Relaxed structures: Pnma Rb2ZnCl4(011) on P63mc MgTe(10-10)

1 cell of Rb2ZnCl4(011) on 4 of MgTe(10-10), with [100] along [1-210]; the film is strained by +2.9% and −1.2% in the plane and −0.5% along its normal. The learned potential PET-MAD placed the film on the substrate, for up to three pairs of terminations. DFT then relaxed up to 6 Å on each side of the interface, with the rest of the substrate held and the rest of the film rigid, and the same atoms of each slab alone.

The interface (48 Cl, 40 Mg, 24 Rb, 40 Te and 12 Zn atoms), relaxed in r2SCAN+rVV10:
164
Lattice="9.1088 0 0 0 14.8723 0 0 0 51.84" pbc="T T F"
Te 4.552 4.424 6.705
Te 9.107 4.424 6.705
Te 4.552 11.861 6.705
Te 9.107 11.861 6.705
Mg 0.001 6.939 7.565
Mg 4.556 6.939 7.565
Mg 0.001 14.375 7.565
Mg 4.556 14.375 7.565
Mg 2.276 3.749 8.128
Mg 6.831 3.749 8.128
Mg 2.276 11.185 8.128
Mg 6.831 11.185 8.128
Te 2.28 0.881 8.262
Te 6.834 0.881 8.262
Te 2.28 8.317 8.262
Te 6.834 8.317 8.262
Te 2.277 4.636 10.832
Te 6.832 4.636 10.832
Te 2.277 12.072 10.832
Te 6.832 12.072 10.832
Mg 2.276 7.42 10.924
Mg 6.83 7.42 10.924
Mg 2.276 14.856 10.924
Mg 6.83 14.856 10.924
Te 0 0.947 12.177
Te 4.554 0.947 12.177
Mg 0 3.738 12.177
Mg 4.554 3.738 12.177
Te 0 8.383 12.177
Te 4.554 8.383 12.177
Mg 0 11.174 12.177
Mg 4.554 11.174 12.177
Mg 0 0.02 14.807
Mg 4.554 0.02 14.807
Te 0 4.665 14.807
Te 4.554 4.665 14.807
Mg 0 7.456 14.807
Mg 4.554 7.456 14.807
Te 0 12.101 14.807
Te 4.554 12.101 14.807
Te 2.277 0.947 16.121
Te 6.832 0.947 16.121
Mg 2.277 3.738 16.121
Mg 6.832 3.738 16.121
Te 2.277 8.383 16.121
Te 6.832 8.383 16.121
Mg 2.277 11.174 16.121
Mg 6.832 11.174 16.121
Mg 2.277 0.02 18.751
Mg 6.832 0.02 18.751
Te 2.277 4.665 18.751
Te 6.832 4.665 18.751
Mg 2.277 7.456 18.751
Mg 6.832 7.456 18.751
Te 2.277 12.101 18.751
Te 6.832 12.101 18.751
Mg 0.009 3.684 19.975
Mg 9.1 11.12 19.974
Te 0.004 0.912 20.109
Te 4.555 0.933 20.089
Mg 4.544 3.735 20.092
Te 9.105 8.348 20.109
Te 4.554 8.369 20.089
Mg 4.564 11.171 20.092
Te 0.069 4.715 22.538
Te 9.031 12.151 22.537
Mg 0.017 0.101 22.816
Mg 4.602 0.067 22.761
Te 4.514 4.651 22.763
Mg 4.502 7.503 22.761
Mg 9.087 7.538 22.817
Te 4.586 12.087 22.763
Mg 6.934 3.567 23.613
Mg 2.166 11.003 23.613
Mg 2.185 3.526 23.832
Mg 6.915 10.963 23.831
Te 2.338 0.822 24.205
Te 6.84 0.885 24.192
Te 2.264 8.321 24.192
Te 6.765 8.259 24.205
Cl 7.184 4.688 25.809
Cl 1.91 12.124 25.81
Cl 1.9 4.13 26.245
Cl 7.194 11.57 26.242
Rb 4.944 2.685 26.823
Rb 4.152 10.124 26.824
Zn 8.884 3.779 27.053
Zn 0.208 11.214 27.051
Rb 1.999 0.083 27.835
Cl 8.266 1.767 27.834
Rb 7.089 7.518 27.836
Cl 0.823 9.201 27.829
Cl 8.818 5.133 28.83
Cl 0.273 12.568 28.829
Cl 5.087 5.065 29.287
Cl 4.003 12.503 29.288
Rb 2.277 6.752 29.47
Rb 6.814 14.187 29.47
Cl 4.452 1.549 29.927
Cl 4.639 8.985 29.928
Zn 4.191 3.646 30.816
Zn 4.899 11.083 30.816
Cl 0.65 0.297 30.872
Cl 8.441 7.738 30.872
Rb 8.038 3.192 31.189
Cl 2.035 4.033 31.244
Rb 1.052 10.633 31.193
Cl 7.056 11.47 31.245
Cl 5.212 3.965 32.827
Cl 2.459 7.552 32.849
Cl 3.88 11.403 32.828
Zn 8.867 0.004 32.915
Rb 3.41 0.068 32.868
Cl 6.631 0.116 32.85
Zn 0.222 7.442 32.916
Rb 5.681 7.505 32.869
Cl 8.482 5.59 33.936
Cl 0.608 13.027 33.937
Cl 0.64 1.778 33.989
Cl 8.451 9.216 33.992
Rb 2.422 4.585 34.448
Rb 6.668 12.019 34.449
Rb 6.978 2.935 35.378
Rb 2.114 10.37 35.379
Cl 5.191 5.733 35.84
Cl 3.897 13.173 35.838
Cl 3.929 1.927 35.892
Cl 5.16 9.363 35.892
Zn 4.777 0.075 36.913
Zn 4.314 7.511 36.913
Rb 1.125 0.008 36.958
Cl 0.655 3.552 37
Cl 2.077 7.402 36.98
Rb 7.966 7.447 36.959
Cl 8.434 10.991 37
Cl 7.014 14.839 36.979
Cl 6.593 3.632 38.891
Cl 2.497 11.078 38.887
Cl 3.84 0.176 38.954
Rb 3.373 3.533 39.022
Cl 5.255 7.612 38.953
Rb 5.718 10.971 39.028
Zn 8.824 3.58 39.06
Zn 0.266 11.02 39.059
Cl 0.522 1.737 40.144
Cl 8.568 9.175 40.141
Cl 0.526 5.393 40.174
Cl 8.561 12.83 40.174
Rb 6.562 0.707 40.679
Rb 2.529 8.149 40.672
Rb 6.81 6.388 41.41
Rb 2.281 13.823 41.404
Cl 3.847 5.283 41.803
Cl 5.244 12.722 41.816
Cl 3.775 1.758 42.081
Cl 5.311 9.194 42.073
Cl 6.948 3.456 42.896
Cl 2.142 10.888 42.887
Rb 1.191 3.581 42.985
Rb 7.901 11.005 42.987
Zn 4.7 3.572 43.154
Zn 4.388 11.005 43.158
Cl 3.696 3.802 45.099
Cl 5.396 11.216 45.107

The strained slab of Pnma Rb2ZnCl4(011) alone (48 Cl, 24 Rb and 12 Zn atoms), relaxed in r2SCAN+rVV10:
84
Lattice="9.1088 0 0 0 14.8723 0 0 0 33.6" pbc="T T F"
Cl 8.248 3.744 6.638
Cl 0.846 11.182 6.639
Zn 0.151 3.983 8.566
Zn 8.944 11.421 8.567
Rb 5.74 3.96 8.713
Rb 3.354 11.397 8.714
Cl 2.401 4.108 8.852
Cl 6.694 11.545 8.855
Cl 8.332 5.79 9.66
Cl 0.763 13.228 9.661
Cl 8.412 2.271 9.935
Cl 0.683 9.708 9.936
Rb 2.252 1.177 10.306
Rb 6.842 8.612 10.306
Rb 2.006 6.836 11.035
Rb 7.089 14.273 11.035
Cl 5.086 2.152 11.536
Cl 4.01 9.588 11.54
Cl 5.081 5.813 11.573
Cl 4.013 13.25 11.574
Zn 4.276 3.967 12.65
Rb 7.929 4.017 12.692
Zn 4.82 11.405 12.651
Rb 1.165 11.453 12.694
Cl 2.046 3.907 12.825
Cl 8.396 7.38 12.76
Cl 7.048 11.346 12.828
Cl 0.697 14.814 12.76
Cl 6.632 0.144 14.734
Cl 5.213 3.993 14.711
Cl 2.46 7.579 14.733
Cl 3.88 11.431 14.711
Zn 8.868 0.031 14.799
Rb 3.411 0.096 14.752
Zn 0.223 7.47 14.799
Rb 5.682 7.533 14.753
Cl 8.483 5.618 15.819
Cl 0.609 13.054 15.821
Cl 0.641 1.806 15.873
Cl 8.452 9.244 15.875
Rb 2.422 4.612 16.332
Rb 6.669 12.047 16.333
Rb 6.979 2.962 17.262
Rb 2.114 10.398 17.262
Cl 5.192 5.761 17.724
Cl 3.897 13.201 17.722
Cl 3.93 1.955 17.776
Cl 5.161 9.391 17.776
Rb 1.126 0.036 18.842
Zn 4.778 0.103 18.797
Zn 4.314 7.539 18.797
Rb 7.966 7.474 18.843
Cl 0.656 3.58 18.884
Cl 2.078 7.429 18.864
Cl 8.435 11.019 18.884
Cl 7.014 14.867 18.863
Cl 3.84 0.204 20.838
Cl 6.594 3.659 20.774
Cl 5.256 7.639 20.837
Cl 2.497 11.106 20.771
Rb 3.373 3.561 20.905
Zn 8.825 3.607 20.944
Zn 0.267 11.048 20.943
Rb 5.719 10.999 20.912
Cl 0.522 1.764 22.028
Cl 8.569 9.203 22.024
Cl 0.526 5.42 22.057
Cl 8.562 12.858 22.057
Rb 6.563 0.735 22.563
Rb 2.53 8.176 22.555
Rb 6.811 6.416 23.293
Rb 2.282 13.85 23.287
Cl 3.848 5.31 23.687
Cl 5.245 12.749 23.7
Cl 3.776 1.786 23.964
Cl 5.312 9.222 23.956
Cl 6.949 3.484 24.779
Cl 2.143 10.915 24.77
Rb 1.192 3.608 24.869
Rb 7.902 11.033 24.87
Zn 4.701 3.6 25.037
Zn 4.389 11.032 25.041
Cl 3.696 3.83 26.983
Cl 5.397 11.243 26.99

The interface (48 Cl, 40 Mg, 24 Rb, 40 Te and 12 Zn atoms), relaxed in r2SCAN+rVV10:
164
Lattice="9.1088 0 0 0 14.8723 0 0 0 50.4" pbc="T T F"
Te 4.552 4.424 6.626
Te 9.107 4.424 6.626
Te 4.552 11.861 6.626
Te 9.107 11.861 6.626
Mg 0.001 6.939 7.485
Mg 4.556 6.939 7.485
Mg 0.001 14.375 7.485
Mg 4.556 14.375 7.485
Mg 2.276 3.749 8.048
Mg 6.831 3.749 8.048
Mg 2.276 11.185 8.048
Mg 6.831 11.185 8.048
Te 2.28 0.881 8.183
Te 6.834 0.881 8.183
Te 2.28 8.317 8.183
Te 6.834 8.317 8.183
Te 2.277 4.636 10.753
Te 6.832 4.636 10.753
Mg 2.276 7.42 10.844
Mg 6.83 7.42 10.844
Te 2.277 12.072 10.753
Te 6.832 12.072 10.753
Mg 2.276 14.856 10.844
Mg 6.83 14.856 10.844
Te 0 0.947 12.098
Te 4.554 0.947 12.098
Mg 0 3.738 12.098
Mg 4.554 3.738 12.098
Te 0 8.383 12.098
Te 4.554 8.383 12.098
Mg 0 11.174 12.098
Mg 4.554 11.174 12.098
Mg 0 0.02 14.727
Mg 4.554 0.02 14.727
Te 0 4.665 14.727
Te 4.554 4.665 14.727
Mg 0 7.456 14.727
Mg 4.554 7.456 14.727
Te 0 12.101 14.727
Te 4.554 12.101 14.727
Te 2.277 0.947 16.042
Te 6.832 0.947 16.042
Mg 2.277 3.738 16.042
Mg 6.832 3.738 16.042
Te 2.277 8.383 16.042
Te 6.832 8.383 16.042
Mg 2.277 11.174 16.042
Mg 6.832 11.174 16.042
Mg 2.277 0.02 18.671
Mg 6.832 0.02 18.671
Te 2.277 4.665 18.671
Te 6.832 4.665 18.671
Mg 2.277 7.456 18.671
Mg 6.832 7.456 18.671
Te 2.277 12.101 18.671
Te 6.832 12.101 18.671
Te 9.088 0.969 19.938
Te 4.575 8.407 19.936
Te 4.565 0.919 20.012
Mg 4.543 3.714 19.977
Mg 0.019 3.76 19.996
Te 9.1 8.358 20.008
Mg 0.012 11.152 19.979
Mg 4.536 11.199 19.997
Mg 9.004 0.074 22.567
Te 4.576 4.653 22.631
Mg 4.67 7.511 22.563
Te 9.101 12.088 22.635
Mg 4.544 0.029 22.692
Te 0.112 4.63 22.667
Mg 0.026 7.464 22.683
Te 4.45 12.067 22.67
Mg 6.893 3.342 23.25
Mg 6.779 10.785 23.257
Te 2.189 0.746 23.882
Mg 2.357 3.443 23.898
Te 2.378 8.168 23.888
Mg 2.21 10.866 23.897
Te 6.798 0.813 24.142
Te 6.882 8.251 24.13
Cl 2.819 3.954 26.24
Cl 1.753 11.37 26.242
Rb 4.425 6.773 26.579
Rb 0.211 14.218 26.589
Cl 3.163 0.406 27.469
Cl 1.497 7.838 27.496
Cl 7.358 6.151 27.729
Cl 6.4 13.605 27.75
Zn 2.106 2.342 27.791
Zn 2.549 9.784 27.786
Cl 4.773 9.777 27.819
Cl 8.992 2.317 27.904
Rb 7.951 9.64 27.942
Rb 5.815 2.216 27.965
Cl 2.923 3.089 29.758
Zn 6.61 6.258 29.835
Cl 1.778 10.533 29.767
Zn 7.169 13.695 29.849
Rb 1.124 5.923 29.998
Cl 4.37 6.341 29.956
Rb 3.55 13.381 29.997
Cl 0.299 13.765 29.964
Cl 6.222 0.622 30.912
Cl 7.429 4.446 30.928
Cl 7.564 8.057 30.891
Cl 6.347 11.88 30.933
Rb 0.214 1.751 31.464
Rb 4.461 9.189 31.465
Rb 4.771 3.401 32.394
Rb 9.015 10.838 32.395
Cl 2.984 0.602 32.856
Cl 1.722 4.409 32.908
Cl 1.689 8.035 32.854
Cl 2.953 11.845 32.909
Zn 2.57 6.261 33.929
Zn 2.106 13.697 33.929
Cl 7.557 2.784 34.016
Rb 8.027 6.328 33.974
Cl 4.806 6.369 33.996
Cl 6.227 10.217 34.017
Rb 5.758 13.761 33.975
Cl 8.978 13.806 33.996
Cl 4.424 2.63 36.019
Rb 1.203 2.678 36.037
Cl 1.672 6.215 35.997
Cl 0.251 10.067 36.018
Rb 3.474 10.114 36.039
Cl 3.005 13.654 35.996
Zn 6.659 2.743 36.084
Zn 7.124 10.177 36.085
Cl 7.51 4.592 37.106
Cl 6.275 12.028 37.105
Cl 7.542 0.968 37.158
Cl 6.244 8.403 37.161
Rb 4.461 5.6 37.618
Rb 0.214 13.034 37.617
Rb 9.015 7.249 38.548
Rb 4.771 14.684 38.547
Cl 2.995 8.467 39.046
Cl 1.671 1.029 39.062
Cl 1.833 4.65 39.313
Cl 2.838 12.095 39.327
Cl 4.882 2.687 40.07
Rb 8.079 3.074 40.075
Cl 8.903 10.126 40.068
Rb 5.704 10.484 40.066
Zn 2.643 2.736 40.234
Cl 6.376 6.071 40.192
Zn 2.033 10.171 40.23
Cl 7.392 13.484 40.197
Rb 3.365 6.63 41.87
Rb 1.314 14.078 41.884
Zn 6.953 6.583 42.341
Zn 6.833 14.008 42.345
Cl 1.95 2.628 42.361
Cl 0.096 6.606 42.421
Cl 2.734 10.039 42.351
Cl 4.582 14.045 42.45
Cl 7.771 1.183 42.707
Cl 6.023 8.627 42.723
Rb 4.912 2.227 43.445
Rb 8.885 9.662 43.447
Cl 5.782 5.222 43.7
Cl 8.013 12.658 43.713

The strained slab of Pnma Rb2ZnCl4(011) alone (48 Cl, 24 Rb and 12 Zn atoms), relaxed in r2SCAN+rVV10:
84
Lattice="9.1088 0 0 0 14.8723 0 0 0 30.72" pbc="T T F"
Cl 3.416 3.807 6.658
Cl 1.296 11.24 6.663
Rb 4.361 6.778 6.927
Rb 0.343 14.21 6.928
Cl 3.206 0.394 7.625
Cl 1.498 7.826 7.632
Cl 0.018 2.377 7.995
Zn 2.27 2.428 8.024
Cl 7.317 6.39 8.04
Cl 4.687 9.816 8.008
Zn 2.433 9.861 8.031
Cl 6.492 13.819 8.032
Rb 5.862 2.404 8.499
Rb 7.958 9.837 8.513
Cl 2.872 2.941 10.163
Zn 6.596 6.291 10.158
Cl 1.823 10.376 10.172
Zn 7.21 13.726 10.151
Rb 1.149 5.934 10.258
Cl 4.357 6.319 10.305
Rb 3.548 13.369 10.252
Cl 0.34 13.76 10.3
Cl 7.406 4.375 11.081
Cl 6.398 11.817 11.085
Cl 6.24 0.567 11.316
Cl 7.56 8.005 11.326
Rb 0.226 1.762 11.813
Rb 4.472 9.2 11.814
Rb 4.782 3.412 12.743
Rb 9.026 10.849 12.744
Cl 2.995 0.613 13.205
Cl 1.701 8.046 13.203
Cl 1.734 4.42 13.257
Cl 2.965 11.856 13.257
Zn 2.581 6.272 14.278
Rb 8.038 6.339 14.323
Cl 4.818 6.38 14.344
Zn 2.118 13.708 14.278
Rb 5.77 13.772 14.324
Cl 8.99 13.817 14.345
Cl 7.568 2.795 14.365
Cl 6.238 10.228 14.365
Cl 1.684 6.226 16.345
Cl 3.016 13.665 16.345
Cl 4.435 2.641 16.368
Rb 1.215 2.689 16.386
Zn 6.671 2.754 16.433
Cl 0.263 10.078 16.367
Rb 3.485 10.125 16.387
Zn 7.135 10.188 16.433
Cl 7.553 0.979 17.507
Cl 7.521 4.603 17.455
Cl 6.255 8.414 17.509
Cl 6.286 12.039 17.454
Rb 4.472 5.611 17.967
Rb 0.226 13.045 17.966
Rb 9.026 7.26 18.897
Rb 4.782 14.695 18.896
Cl 1.682 1.04 19.411
Cl 3.007 8.478 19.395
Cl 1.845 4.661 19.662
Cl 2.849 12.106 19.676
Cl 4.894 2.698 20.419
Rb 8.091 3.085 20.424
Cl 8.915 10.137 20.417
Rb 5.715 10.495 20.414
Cl 6.388 6.082 20.541
Cl 7.404 13.495 20.546
Zn 2.655 2.747 20.583
Zn 2.044 10.182 20.578
Rb 3.376 6.641 22.219
Rb 1.326 14.089 22.233
Cl 1.962 2.639 22.709
Zn 6.964 6.594 22.69
Cl 2.746 10.05 22.7
Zn 6.845 14.019 22.693
Cl 0.107 6.617 22.769
Cl 4.594 14.056 22.798
Cl 7.782 1.194 23.056
Cl 6.034 8.638 23.072
Rb 4.924 2.238 23.794
Rb 8.897 9.673 23.796
Cl 5.793 5.233 24.049
Cl 8.025 12.669 24.062
